Relaxed point defects in NaClTe2Th2O2 (I4/mmm)

Each is one defect in a periodic cell, named by the atoms that it adds and removes. Nearby atoms may have rearranged, and its site needn't be the most stable one. Unless it was free, the lattice is the bulk crystal's, which may come from another functional.

Cl in place of one Th atom (Cl10Na9O18Te18Th17, charge -3), loosely relaxed in r2SCAN+rVV10:
72
Lattice="12.0155 0 0 0 12.0155 0 6.0078 6.0078 12.2983" pbc="T T T"
Na 7.992 3.98 0.006
Na 3.979 7.991 0.003
Na 11.991 11.989 0.001
Cl 10.019 1.961 0.129
Na 7.975 7.975 0.116
Cl 1.963 10.017 0.132
Cl 5.998 5.999 0.206
Te 12.017 4.035 3.143
Te 4.035 12.012 3.143
Te 3.989 3.985 3.177
Te 8.018 4.007 3.187
Te 4.01 8.017 3.186
Te 12.021 7.995 3.155
Te 8.054 8.051 3.205
Te 7.994 12.016 3.157
Te 12.009 12.008 3.18
Th 6.031 6.026 4.745
Th 10.034 6.027 4.818
Th 14.001 6.003 4.8
Th 6.032 10.029 4.819
Th 6.008 13.997 4.802
Th 14.001 10.034 4.862
Th 10.078 10.074 4.943
Th 10.038 13.997 4.866
Th 13.972 13.968 4.853
O 12.065 9.807 6.02
O 14.239 12.009 5.996
O 9.81 12.063 6.022
O 12.011 14.237 5.997
O 5.992 4.035 6.091
O 14.037 4.016 6.142
O 9.983 4.052 6.139
O 4.034 5.989 6.089
O 7.998 6.032 6.107
O 12.023 5.994 6.136
O 6.036 7.997 6.106
O 10.009 7.987 6.148
O 14.066 7.953 6.141
O 4.051 9.98 6.138
O 7.987 10.005 6.149
O 5.999 12.022 6.137
O 4.015 14.033 6.143
O 7.953 14.063 6.143
Th 4.019 4.02 7.362
Th 7.977 4.048 7.446
Th 11.968 3.951 7.45
Th 4.047 7.976 7.445
Th 3.95 11.968 7.449
Th 8.034 8.035 7.47
Th 12.058 8.075 7.482
Th 8.075 12.058 7.483
Cl 12.358 12.356 8.482
Te 10.034 10.035 9.004
Te 14.036 5.867 9.092
Te 6.013 6.009 9.096
Te 10.032 6.056 9.071
Te 6.057 10.033 9.073
Te 5.868 14.034 9.091
Te 14.235 9.744 9.18
Te 13.961 13.961 9.25
Te 9.748 14.234 9.177
Cl 15.968 15.962 12.142
Cl 7.992 7.99 12.233
Cl 12.001 7.998 12.238
Na 9.997 9.994 12.212
Cl 8 11.997 12.234
Na 9.994 5.991 12.267
Na 13.997 6.007 12.282
Na 18.007 9.994 12.267
Cl 15.999 11.999 12.279
Na 6.013 13.989 12.279
Cl 12.001 16 12.279

Cl in place of one Th atom (Cl10Na9O18Te18Th17, charge -5), loosely relaxed in r2SCAN+rVV10:
72
Lattice="12.0155 0 0 0 12.0155 0 6.0078 6.0078 12.2983" pbc="T T T"
Cl 10.027 2.001 0.003
Cl 10.026 10.021 0.009
Na 12.022 12.021 0.016
Na 4.031 4.023 0.104
Na 4.033 8.007 0.093
Cl 1.982 1.987 0.22
Cl 6.023 6.011 0.163
Cl 1.981 10.039 0.216
Te 12.041 4.061 3.115
Te 12.044 7.947 3.115
Te 7.94 12.015 3.073
Te 12.038 12.014 3.141
Te 4.007 3.991 3.229
Te 7.998 4.01 3.167
Te 4.006 8.024 3.224
Te 7.998 8.003 3.167
Te 4.05 12.013 3.163
Th 5.997 6.006 4.808
Th 10.035 6.005 4.824
Th 10.038 10.022 4.756
Th 10.038 14.006 4.758
Th 14.005 6.005 4.857
Th 6.042 10.061 4.891
Th 13.987 10.052 4.877
Th 6.044 13.967 4.892
Th 13.986 13.976 4.88
O 9.743 12.014 5.742
O 11.989 9.78 5.917
O 11.988 14.249 5.919
O 14.229 12.015 5.977
O 5.998 4.02 6.127
O 9.993 4.028 6.106
O 14.043 4.03 6.142
O 4.018 6.006 6.147
O 7.992 6.006 6.091
O 12.012 6.005 6.123
O 5.996 7.996 6.126
O 9.995 7.988 6.105
O 14.043 7.985 6.14
O 4.029 9.977 6.144
O 5.988 12.015 6.101
O 4.03 14.051 6.145
O 8.057 9.994 6.151
O 8.059 14.034 6.155
Th 8.008 4.009 7.445
Th 8.009 8.009 7.444
Th 11.986 3.891 7.459
Th 3.999 3.991 7.486
Th 3.998 8.025 7.486
Th 11.986 8.124 7.457
Th 3.954 12.016 7.463
Th 8.518 12.013 7.623
Cl 11.288 12.008 8.037
Te 10.057 6.005 9.009
Te 14.059 9.958 9.045
Te 6.024 10.058 9.026
Te 6.034 13.973 9.029
Te 14.065 14.073 9.046
Te 6.004 6.005 9.115
Te 13.988 6.008 9.055
Te 9.75 9.58 9.385
Te 9.736 14.446 9.371
Na 14.014 6.011 12.24
Na 6.023 10.014 12.243
Na 14.017 10.011 12.223
Cl 16.021 12.016 12.234
Na 6.022 14.026 12.242
Na 14.02 14.021 12.225
Na 10.007 6.009 12.277
Cl 12.026 8.01 12.286
Cl 8.026 12.02 12.259
Cl 12.031 16.026 12.285

Cl in place of one Th atom (Cl10Na9O18Te18Th17, charge -2, atomic moments summing to 0.6 μB), loosely relaxed in r2SCAN+rVV10:
72
Lattice="12.0155 0 0 0 12.0155 0 6.0078 6.0078 12.2983" pbc="T T T"
Cl 6.061 1.993 0.028
Na 4.044 4.001 0.026
Cl 2.021 1.985 0.078
Na 4.043 7.94 0.117
Na 4.048 12.026 0.084
Cl 2.023 5.988 0.235
Cl 6.048 5.993 0.257
Cl 2.005 10.031 0.308
Cl 6.071 10.015 0.253
Te 12.031 3.984 3.122
Te 8.036 8.008 3.139
Te 12.027 7.973 3.105
Te 4.054 12.015 3.142
Te 8.02 12.002 3.134
Te 12.034 11.999 3.133
Te 4.017 3.938 3.154
Te 8.037 3.953 3.158
Te 4.015 8.014 3.161
Th 6.003 5.983 4.666
Th 10.042 5.988 4.711
Th 14.044 5.983 4.7
Th 6.022 10.012 4.734
Th 10.078 10.033 4.819
Th 14.003 10.041 4.803
Th 10.073 13.943 4.843
Th 6.031 13.968 4.778
Th 13.994 13.943 4.85
O 12.038 9.802 5.95
O 7.993 5.995 6.033
O 6.004 7.972 6.041
O 9.861 11.977 6.024
O 14.245 11.984 5.959
O 12.013 14.185 6
O 6.005 3.998 6.051
O 10.006 4.045 6.121
O 14.083 4.027 6.073
O 4.041 5.978 6.065
O 12.045 5.994 6.055
O 10.004 7.932 6.079
O 14.083 7.955 6.063
O 4.061 9.968 6.095
O 7.998 9.961 6.104
O 6.042 11.988 6.094
O 4.063 14.018 6.116
O 8.052 14.004 6.181
Th 7.975 4.036 7.329
Th 12.069 3.983 7.333
Th 7.983 7.964 7.332
Th 12.057 8.031 7.334
Th 4.027 3.983 7.405
Th 4.027 7.984 7.366
Th 8.092 11.941 7.423
Th 3.973 11.994 7.412
Te 6.008 5.987 9.038
Te 6.002 9.968 9.047
Te 13.988 10.033 9.028
Te 6.085 13.996 9.038
Te 13.999 13.977 8.996
Te 14.05 6.004 9.057
Te 10.022 6.108 9.196
Te 9.962 9.463 9.19
Cl 9.91 12.48 9.44
Te 9.981 15.256 9.571
Cl 16.053 8.006 12.192
Cl 16.052 12.005 12.205
Na 14.076 14.023 12.241
Cl 16.063 16.025 12.199
Na 6.04 6.011 12.272
Na 14.069 6.006 12.267
Na 6.043 10 12.258
Na 14.067 10.007 12.252
Na 6.039 14.019 12.254

Te in place of one Cl atom (Cl8Na9O18Te19Th18, charge -1), loosely relaxed in r2SCAN+rVV10:
72
Lattice="12.0155 0 0 0 12.0155 0 6.0078 6.0078 12.2983" pbc="T T T"
Na 3.914 3.913 0.009
Na 8.093 3.922 0.017
Na 3.912 8.099 0.027
Na 8.1 8.099 0.01
Cl 1.975 10.04 0.002
Te 6.001 6.012 1.112
Te 3.942 3.936 3.19
Te 8.077 3.934 3.199
Te 12.026 3.987 3.195
Te 12.025 8.019 3.199
Te 3.935 8.074 3.2
Te 8.069 8.069 3.189
Te 3.996 12.014 3.199
Te 8.022 12.015 3.197
Te 12.022 12.017 3.205
Th 6.011 6.004 4.538
Th 10.013 6.002 4.809
Th 14.021 6.007 4.809
Th 6.009 10.008 4.809
Th 10.024 10.018 4.842
Th 14.011 10.017 4.848
Th 6.012 14.017 4.809
Th 10.022 14.007 4.844
Th 14.011 14.005 4.843
O 6.009 4.001 6.074
O 4 6.004 6.075
O 8.014 6.005 6.075
O 12.016 6.005 6.147
O 6.01 8.014 6.076
O 6.008 12.014 6.147
O 10.037 4.003 6.161
O 14.001 4.002 6.156
O 10.033 8.01 6.158
O 14 8.013 6.163
O 4 10.029 6.161
O 8.012 10.029 6.156
O 12.013 10.017 6.174
O 10.02 12.015 6.173
O 14.012 12.016 6.175
O 4.004 13.997 6.16
O 8.011 13.993 6.162
O 12.015 14.008 6.174
Th 4.024 4.025 7.4
Th 7.991 4.024 7.399
Th 4.024 7.99 7.399
Th 7.991 7.99 7.4
Th 12.014 4.012 7.493
Th 12.012 8.001 7.494
Th 4.012 12.015 7.494
Th 8.003 12.014 7.493
Th 12.012 12.015 7.515
Te 6.003 6.008 9.061
Te 9.992 6.005 9.077
Te 14.045 6.005 9.078
Te 6.004 9.989 9.077
Te 10.003 10.005 9.105
Te 14.027 10.005 9.105
Te 6.004 14.04 9.079
Te 10.007 14.022 9.105
Te 14.027 14.026 9.108
Cl 12.012 7.957 12.185
Cl 7.956 12.014 12.183
Cl 16.074 12.018 12.185
Cl 12.015 16.074 12.185
Na 6.005 6.007 12.276
Na 10.012 6.007 12.267
Na 14.019 6.01 12.266
Cl 7.981 7.982 12.288
Cl 16.044 7.988 12.296
Na 6.007 10.013 12.265
Na 6.01 14.02 12.266
Cl 16.047 16.047 12.286

Te in place of one Na atom (Cl9Na8O18Te19Th18, charge +1), relaxed in r2SCAN+rVV10:
72
Lattice="12.0155 0 0 0 12.0155 0 6.0078 6.0078 12.2983" pbc="T T T"
Na 11.94 7.856 0.001
Na 7.777 12.007 0.012
Cl 10.099 1.845 0.126
Cl 10.102 10.155 0.187
Te 3.999 3.995 3.177
Te 8.036 3.996 3.176
Te 12.032 3.985 3.181
Te 4.004 8.024 3.176
Te 8.033 8.024 3.176
Te 12.033 8.029 3.185
Te 3.99 12.018 3.177
Te 8.035 12.021 3.188
Te 12.025 12.021 3.361
Th 6.02 6.011 4.805
Th 10.034 6.009 4.796
Th 14.024 6.009 4.798
Th 6.018 10.025 4.796
Th 10.027 10.018 4.844
Th 14.028 10.018 4.85
Th 6.018 14.013 4.796
Th 10.026 14.018 4.844
Th 14.027 14.017 4.849
O 6.017 3.984 6.092
O 10.029 4.012 6.141
O 14.027 4.015 6.146
O 3.994 6.01 6.095
O 8.049 6.011 6.086
O 12.028 6.008 6.145
O 6.018 8.038 6.09
O 10.031 8.012 6.142
O 14.026 8.009 6.146
O 4.017 10.021 6.143
O 8.014 10.019 6.143
O 6.015 12.022 6.145
O 4.016 14.016 6.145
O 8.014 14.018 6.145
O 12.026 9.993 6.196
O 9.998 12.018 6.195
O 14.05 12.019 6.197
O 12.026 14.047 6.197
Th 4.018 4.012 7.438
Th 8.019 4.012 7.441
Th 4.018 8.013 7.439
Th 8.019 8.012 7.441
Th 12.026 4.016 7.491
Th 12.026 8.007 7.49
Th 4.02 12.022 7.492
Th 8.011 12.021 7.488
Th 12.025 12.019 7.482
Te 6.026 6.005 8.926
Te 10.009 6.006 9.095
Te 14.056 6.006 9.111
Te 6.011 10.005 9.101
Te 10.009 10.01 9.112
Te 14.043 10.004 9.116
Te 6.014 14.044 9.106
Te 10.012 14.033 9.11
Te 14.04 14.041 9.115
Cl 7.767 7.831 12.108
Cl 7.775 16.181 12.157
Na 10.076 6.003 12.266
Cl 11.943 8.036 12.295
Na 10.031 10.096 12.295
Na 13.845 10.092 12.296
Na 17.949 10.152 12.295
Cl 7.98 12.005 12.292
Cl 11.947 12.006 12.293
Cl 15.92 12.005 12.291
Na 10.03 13.915 12.292
Na 13.846 13.921 12.297
Cl 11.943 15.983 12.286
Te 17.934 18.011 12.292

Te in place of one Na atom (Cl9Na8O18Te19Th18, charge +3), relaxed in r2SCAN+rVV10:
72
Lattice="12.0155 0 0 0 12.0155 0 6.0078 6.0078 12.2983" pbc="T T T"
Na 7.729 0.002 -0.001
Cl 5.976 2.07 -0.001
Na 11.983 4.251 0
Cl 9.916 6.01 0
Na 11.984 7.769 0.002
Cl 1.796 10.203 -0.001
Cl 10.185 10.202 0.002
Te 12.006 12.019 3.073
Te 4 4.008 3.191
Te 8.008 4.005 3.189
Te 12.013 3.996 3.177
Te 4 8.01 3.191
Te 8.006 8.012 3.188
Te 12.012 8.016 3.177
Te 3.993 12.015 3.178
Te 8.015 12.014 3.175
Th 6.005 6.007 4.817
Th 10.009 6.007 4.81
Th 14.014 6.007 4.812
Th 6.004 10.012 4.811
Th 9.995 9.997 4.817
Th 14.03 9.997 4.815
Th 6.004 14.018 4.811
Th 9.995 14.033 4.819
Th 14.03 14.032 4.816
O 10.009 4.007 6.143
O 14.013 4.005 6.143
O 12.011 6.009 6.145
O 10.007 8.012 6.142
O 14.014 8.013 6.143
O 3.998 10.011 6.142
O 8.006 10.013 6.142
O 12.011 10.026 6.108
O 6.004 12.016 6.143
O 10.025 12.016 6.109
O 14.001 12.016 6.107
O 3.999 14.018 6.142
O 8.005 14.017 6.143
O 12.012 14.003 6.11
O 6.003 4.02 6.177
O 4.012 6.008 6.176
O 7.991 6.008 6.177
O 6.002 7.998 6.176
Th 3.984 3.992 7.467
Th 8.018 3.991 7.466
Th 12.01 4.004 7.475
Th 3.984 8.026 7.468
Th 8.017 8.028 7.467
Th 12.009 8.015 7.474
Th 3.998 12.016 7.473
Th 8.007 12.016 7.474
Th 12.012 12.016 7.47
Te 10.007 6.005 9.109
Te 14.022 6.007 9.117
Te 6.001 10.005 9.114
Te 10.007 10.012 9.095
Te 14.01 10.01 9.099
Te 6.002 14.025 9.114
Te 10.006 14.019 9.096
Te 14.009 14.02 9.099
Te 6.01 6 9.206
Na 10.219 6.013 12.294
Te 18.003 6.012 12.29
Cl 7.808 7.822 12.291
Cl 16.195 7.83 12.295
Na 10.1 10.14 12.296
Na 13.856 10.139 12.294
Cl 8.043 12.017 12.292
Cl 11.981 12.013 12.29
Na 10.105 13.887 12.295
Na 13.852 13.89 12.295
Cl 11.981 15.957 12.29

Te in place of one Na atom (Cl9Na8O18Te19Th18, charge -1), relaxed in r2SCAN+rVV10:
72
Lattice="12.0155 0 0 0 12.0155 0 6.0078 6.0078 12.2983" pbc="T T T"
Te 10.252 0.013 0.004
Cl 9.98 6.01 0
Cl 5.878 2.161 0.061
Cl 1.962 6.004 0.104
Na 7.866 7.918 0.077
Na 0.058 7.983 0.057
Cl 5.874 9.859 0.054
Cl 10.076 9.784 1.376
Te 4.062 4.025 3.217
Te 8.048 4.01 3.178
Te 12.077 4.003 3.177
Te 7.975 7.94 3.242
Te 12.148 7.937 3.237
Te 4.062 8.003 3.23
Te 4.065 12.008 3.192
Te 8.002 12.033 3.202
Te 12.143 12.032 3.195
Th 10.07 9.997 4.652
Th 10.064 5.995 4.819
Th 6.05 14.026 4.822
Th 10.069 14.016 4.774
Th 14.078 14.023 4.818
Th 6.038 6.008 4.91
Th 14.093 6.005 4.897
Th 6.045 9.997 4.863
Th 14.087 9.999 4.857
O 10.063 3.995 6.133
O 8.08 5.989 6.15
O 12.053 5.99 6.147
O 10.062 8.008 6.108
O 8.077 10.004 6.1
O 12.052 10.002 6.102
O 6.041 12.036 6.14
O 10.062 12.012 6.067
O 8.063 14.033 6.133
O 12.063 14.036 6.132
O 6.057 3.989 6.165
O 14.073 3.991 6.174
O 4.049 6.01 6.225
O 6.045 8.022 6.203
O 14.085 8.014 6.209
O 4.054 10.014 6.194
O 14.089 12.031 6.16
O 4.052 14.028 6.165
Th 12.047 8.023 7.441
Th 8.085 12.018 7.402
Th 12.043 12.016 7.395
Th 4.06 4.009 7.528
Th 8.067 4.005 7.504
Th 12.053 3.996 7.478
Th 8.076 8.021 7.472
Th 4.056 12.029 7.487
Th 4.063 8.025 7.658
Te 6.118 5.987 9.108
Te 10.079 6.017 9.097
Te 14.005 5.989 9.101
Te 10.069 10.034 9.068
Te 6.141 10.095 9.057
Te 13.985 10.087 9.061
Te 6.065 14.011 9.119
Te 10.064 13.987 9.076
Te 14.06 14.022 9.123
Cl 16.067 8.252 10.923
Cl 8.024 8.193 11.926
Cl 8.02 15.828 11.994
Na 6.065 10.046 12.223
Na 13.874 10.112 12.237
Na 9.523 6.002 12.28
Na 13.294 6.01 12.295
Na 9.932 10.083 12.28
Cl 11.941 12.017 12.293
Na 9.931 13.94 12.296

Te in place of one Na atom (Cl9Na8O18Te19Th18, charge +2, atomic moments summing to 0.7 μB), loosely relaxed in r2SCAN+rVV10:
72
Lattice="12.0155 0 0 0 12.0155 0 6.0078 6.0078 12.2983" pbc="T T T"
Na 4.084 4.12 0
Cl 5.969 6.01 0
Cl 1.808 10.181 0.015
Cl 10.162 10.181 0.001
Te 3.992 4.001 3.183
Te 8.018 4.004 3.182
Te 12.001 3.99 3.181
Te 3.994 8.016 3.182
Te 8.021 8.017 3.182
Te 12.005 8.026 3.184
Te 3.984 12.015 3.183
Te 8.033 12.016 3.182
Te 12.001 12.017 3.259
Th 6.004 6.01 4.799
Th 10.014 6.009 4.804
Th 14.012 6.008 4.804
Th 6.005 10.019 4.804
Th 10.005 10.009 4.838
Th 14.022 10.008 4.838
Th 6.004 14.015 4.805
Th 10.004 14.024 4.839
Th 14.022 14.024 4.839
O 6.005 4.004 6.125
O 10.014 4.012 6.142
O 14.012 4.012 6.143
O 3.998 6.01 6.127
O 8.011 6.01 6.125
O 12.011 6.009 6.143
O 6.005 8.017 6.126
O 10.014 8.01 6.143
O 14.012 8.009 6.143
O 4.005 10.017 6.144
O 8.002 10.017 6.143
O 6.005 12.018 6.144
O 4.004 14.016 6.144
O 8.002 14.016 6.143
O 12.011 10.01 6.159
O 10.006 12.017 6.16
O 14.019 12.017 6.159
O 12.011 14.024 6.158
Th 3.996 4.003 7.449
Th 8.011 4.003 7.447
Th 3.995 8.019 7.449
Th 8.01 8.018 7.448
Th 12.012 4.01 7.483
Th 12.012 8.01 7.482
Th 4.003 12.019 7.483
Th 8.002 12.019 7.483
Th 12.013 12.018 7.487
Te 6.013 6.011 9.028
Te 9.987 6.011 9.104
Te 14.024 6.012 9.105
Te 6.009 9.992 9.106
Te 9.995 9.999 9.104
Te 14.016 10 9.106
Te 6.01 14.041 9.107
Te 10 14.03 9.103
Te 14.019 14.033 9.108
Cl 7.815 7.833 12.287
Cl 16.171 7.832 12.272
Cl 11.984 8.06 12.296
Na 13.858 10.131 12.294
Na 17.991 10.21 12.297
Cl 8.029 12.012 12.292
Cl 15.937 12.011 12.295
Na 17.991 13.812 12.296
Na 10.085 13.901 12.295
Na 13.869 13.897 12.295
Cl 11.984 15.962 12.291
Na 10.182 18.017 12.294
Na 13.779 18.017 12.293
Te 17.998 18.018 12.293

Te in place of one Th atom (Cl9Na9O18Te19Th17, charge -2), relaxed in r2SCAN+rVV10:
72
Lattice="12.0155 0 0 0 12.0155 0 6.0078 6.0078 12.2983" pbc="T T T"
Na 0.002 12.015 0.001
Na 3.999 3.997 0.051
Na 8.021 3.998 0.053
Na 4.002 8.017 0.053
Na 8.021 8.017 0.054
Cl 6.01 6.006 0.55
Te 4.016 12.016 3.149
Te 3.971 3.977 3.197
Te 8.036 3.968 3.197
Te 12.006 4.021 3.151
Te 3.97 8.039 3.196
Te 8.039 8.045 3.199
Te 12.005 7.993 3.151
Te 7.991 12.019 3.152
Te 11.998 12.017 3.188
Th 6.001 6.007 4.706
Th 10.023 6.006 4.792
Th 13.999 6.006 4.79
Th 6 10.027 4.791
Th 6 14.003 4.791
Th 10.051 10.054 4.887
Th 13.971 10.054 4.885
Th 10.05 13.976 4.887
Th 13.97 13.975 4.885
O 12.01 9.8 6.03
O 9.793 12.016 6.029
O 14.224 12.016 6.03
O 12.01 14.231 6.03
O 6.001 4.033 6.098
O 9.981 4.042 6.149
O 14.038 4.043 6.147
O 4.024 6.008 6.099
O 7.976 6.007 6.097
O 12.009 6.006 6.138
O 6.001 7.985 6.098
O 9.982 7.975 6.15
O 14.038 7.975 6.148
O 4.033 9.987 6.149
O 7.966 9.988 6.148
O 6.001 12.017 6.138
O 4.033 14.043 6.149
O 7.966 14.043 6.147
Th 4.015 4.024 7.414
Th 7.983 4.025 7.415
Th 12.008 3.973 7.448
Th 4.016 7.992 7.416
Th 7.983 7.993 7.414
Th 12.009 8.045 7.448
Th 3.964 12.017 7.449
Th 8.035 12.017 7.448
Te 12.007 12.015 8.866
Te 6.003 6.005 9.084
Te 9.987 6.008 9.076
Te 14.026 6.003 9.078
Te 6.001 9.999 9.077
Te 5.998 14.037 9.076
Te 9.929 9.938 9.162
Te 14.085 9.937 9.165
Te 9.93 14.094 9.163
Te 14.086 14.09 9.16
Cl 12.017 8.027 12.235
Cl 8.029 12.015 12.237
Cl 16.005 12.016 12.229
Cl 12.018 16.003 12.236
Na 10.014 6.008 12.272
Na 14.02 6.008 12.273
Cl 8.006 8.005 12.275
Cl 16.026 8.006 12.27
Na 6.01 10.013 12.272
Na 6.01 14.019 12.272
Cl 8.008 16.024 12.275
Cl 16.026 16.025 12.279

Te in place of one Th atom (Cl9Na9O18Te19Th17, charge -1, atomic moments summing to 0.6 μB), loosely relaxed in r2SCAN+rVV10:
72
Lattice="12.0155 0 0 0 12.0155 0 6.0078 6.0078 12.2983" pbc="T T T"
Na 0.001 -0.001 -0.001
Na 3.962 3.963 0.075
Na 8.056 3.963 0.069
Na 3.964 8.055 0.07
Na 8.053 8.054 0.067
Cl 6.001 6.013 0.194
Te 3.982 3.983 3.202
Te 8.026 3.981 3.201
Te 12.003 4.02 3.157
Te 3.977 8.028 3.2
Te 8.031 8.032 3.201
Te 12.007 7.994 3.16
Te 4.014 12.016 3.156
Te 7.988 12.019 3.161
Te 12.007 12.015 3.193
Th 6.002 6.007 4.735
Th 10.02 6.006 4.792
Th 14.001 6.005 4.791
Th 6.001 10.023 4.791
Th 6.001 14.005 4.791
Th 10.052 10.057 4.892
Th 13.969 10.056 4.892
Th 10.052 13.972 4.892
Th 13.968 13.973 4.891
O 6.002 4.031 6.109
O 4.023 6.007 6.11
O 7.978 6.007 6.11
O 12.008 6.006 6.138
O 6.002 7.986 6.11
O 12.009 9.815 6.051
O 6.002 12.016 6.137
O 9.807 12.016 6.052
O 14.21 12.016 6.05
O 12.009 14.217 6.051
O 9.981 4.038 6.162
O 14.039 4.038 6.161
O 9.981 7.979 6.163
O 14.039 7.978 6.16
O 4.03 9.985 6.162
O 7.97 9.986 6.161
O 4.03 14.044 6.162
O 7.97 14.043 6.161
Th 4.022 4.03 7.422
Th 7.977 4.03 7.422
Th 12.009 3.984 7.443
Th 4.022 7.986 7.423
Th 7.978 7.987 7.423
Th 12.009 8.033 7.444
Th 3.976 12.017 7.443
Th 8.024 12.017 7.443
Te 6.004 6.004 9.089
Te 9.991 6.008 9.08
Te 14.024 6.002 9.082
Te 6.002 10.001 9.083
Te 12.011 12.016 9.099
Te 5.998 14.035 9.082
Te 14.079 9.948 9.177
Te 9.94 9.95 9.179
Te 9.938 14.08 9.174
Te 14.076 14.086 9.175
Cl 8.005 8.004 12.24
Cl 12.018 8.042 12.183
Cl 16.029 8.004 12.234
Cl 8.037 12.015 12.185
Cl 15.991 12.014 12.179
Cl 8.006 16.026 12.243
Cl 12.017 15.995 12.184
Cl 16.026 16.025 12.241
Na 10.015 6.01 12.264
Na 14.021 6.01 12.265
Na 6.009 10.012 12.265
Na 6.008 14.018 12.266

Na in place of one Cl atom (Cl8Na10O18Te18Th18, charge +2), loosely relaxed in r2SCAN+rVV10:
72
Lattice="12.0155 0 0 0 12.0155 0 6.0078 6.0078 12.2983" pbc="T T T"
Na 8.198 0.121 0
Na 3.893 0.159 0.001
Cl 1.922 2.017 0.008
Na 0.14 8.25 0.027
Cl 6.031 9.059 0.031
Cl 9.169 5.983 0.051
Cl 2.001 10.204 0.057
Cl 10.229 10.237 0.178
Na 6.609 6.537 0.856
Te 4.022 4.025 3.155
Te 7.968 4.026 3.17
Te 12 4.008 3.174
Te 4.028 7.958 3.169
Te 8.014 8.001 3.227
Te 12.015 7.984 3.181
Te 4.016 11.987 3.172
Te 7.998 12.003 3.176
Te 12.022 12.008 3.197
Th 10.01 5.998 4.826
Th 14.015 5.995 4.804
Th 6.012 10.001 4.827
Th 10.012 10.006 4.807
Th 14.019 9.993 4.788
Th 6.006 14.002 4.804
Th 10.003 14.006 4.793
Th 14.018 14.005 4.782
Th 6.009 5.998 4.888
O 9.999 3.991 6.129
O 14.02 3.997 6.115
O 12.013 5.996 6.138
O 14.019 7.994 6.136
O 4 9.989 6.128
O 12.014 9.991 6.122
O 6.007 12.007 6.139
O 10.002 12.007 6.125
O 14.023 11.999 6.11
O 4.004 14.01 6.115
O 8.001 14.009 6.136
O 12.009 14.013 6.111
O 6.004 3.986 6.151
O 3.992 5.995 6.153
O 8.014 5.993 6.165
O 6.005 8.006 6.166
O 10.012 8.004 6.152
O 8.011 10.002 6.154
Th 12.005 3.992 7.441
Th 4.001 11.999 7.439
Th 12.01 12.004 7.412
Th 3.998 3.988 7.463
Th 8.007 3.987 7.485
Th 3.997 8.002 7.489
Th 8.013 8.004 7.494
Th 12.011 7.998 7.463
Th 8.004 12.007 7.464
Te 14.001 13.996 9.025
Te 5.995 5.991 9.084
Te 10.023 5.986 9.103
Te 14.007 5.978 9.111
Te 5.993 10.007 9.097
Te 10.032 10.02 9.101
Te 13.999 10.001 9.075
Te 5.978 14.003 9.115
Te 10.017 13.994 9.077
Na 14.552 14.498 11.979
Cl 16.165 7.993 12.221
Na 14.132 9.55 12.222
Na 9.558 14.168 12.215
Na 6.087 6.11 12.291
Cl 11.962 8.016 12.296
Na 9.748 9.845 12.258
Na 6.027 9.994 12.297
Cl 7.965 12.023 12.295

Na in place of one Te atom (Cl9Na10O18Te17Th18, charge +1), loosely relaxed in r2SCAN+rVV10:
72
Lattice="12.0155 0 0 0 12.0155 0 6.0078 6.0078 12.2983" pbc="T T T"
Na 4.154 0.023 0.02
Na 4.055 4.035 0.006
Na 0.066 4.069 0.022
Na 8.012 4.068 0.011
Cl 6.024 6.025 0.02
Na 0.052 7.996 0.018
Na 4.049 8.027 0.009
Na 8.012 7.984 0.006
Cl 2.076 2.01 0.186
Cl 10.232 10.162 0.225
Cl 10.289 1.819 0.325
Cl 1.996 10.111 0.301
Na 11.434 11.901 1.983
Te 11.987 3.93 3.193
Te 3.97 3.986 3.202
Te 8.003 3.983 3.207
Te 3.97 8.017 3.205
Te 8.003 8.02 3.208
Te 11.982 8.082 3.194
Te 3.921 12.011 3.189
Te 8.073 12.003 3.188
Th 5.985 6.001 4.797
Th 9.995 6.001 4.814
Th 13.989 6.001 4.805
Th 5.984 10.01 4.811
Th 13.986 10.012 4.846
Th 5.984 14.007 4.808
Th 13.987 14.006 4.843
Th 9.987 10.002 4.897
Th 9.988 14.011 4.876
O 5.986 3.988 6.125
O 13.989 4.001 6.147
O 3.967 6.002 6.123
O 7.996 6 6.132
O 11.991 6.002 6.148
O 5.985 8.018 6.128
O 13.988 8.006 6.148
O 3.981 10.014 6.147
O 5.988 12.012 6.145
O 3.981 14.006 6.144
O 9.994 4.007 6.159
O 9.992 7.995 6.168
O 7.975 10.008 6.168
O 11.995 9.996 6.18
O 9.973 12.012 6.19
O 14.001 12.012 6.16
O 7.979 14.008 6.159
O 11.993 14.022 6.17
Th 3.971 3.993 7.446
Th 3.971 8.013 7.447
Th 7.985 3.997 7.462
Th 11.993 4.008 7.5
Th 7.983 8.005 7.47
Th 11.993 7.996 7.505
Th 3.986 12.013 7.49
Th 7.973 12.013 7.515
Th 11.994 12.011 7.482
Te 5.96 6.001 9.002
Te 9.975 5.998 9.121
Te 14.006 6.005 9.107
Te 5.975 9.997 9.115
Te 9.99 10.007 9.106
Te 13.999 10.005 9.109
Te 5.978 14.03 9.112
Te 9.988 14.02 9.107
Te 14.001 14.012 9.105
Na 6.397 6.083 11.814
Na 14.065 6.005 12.292
Cl 12.112 8.027 12.27
Cl 8.043 12.049 12.266
Cl 16.039 12.022 12.281
Cl 12.084 16.022 12.273
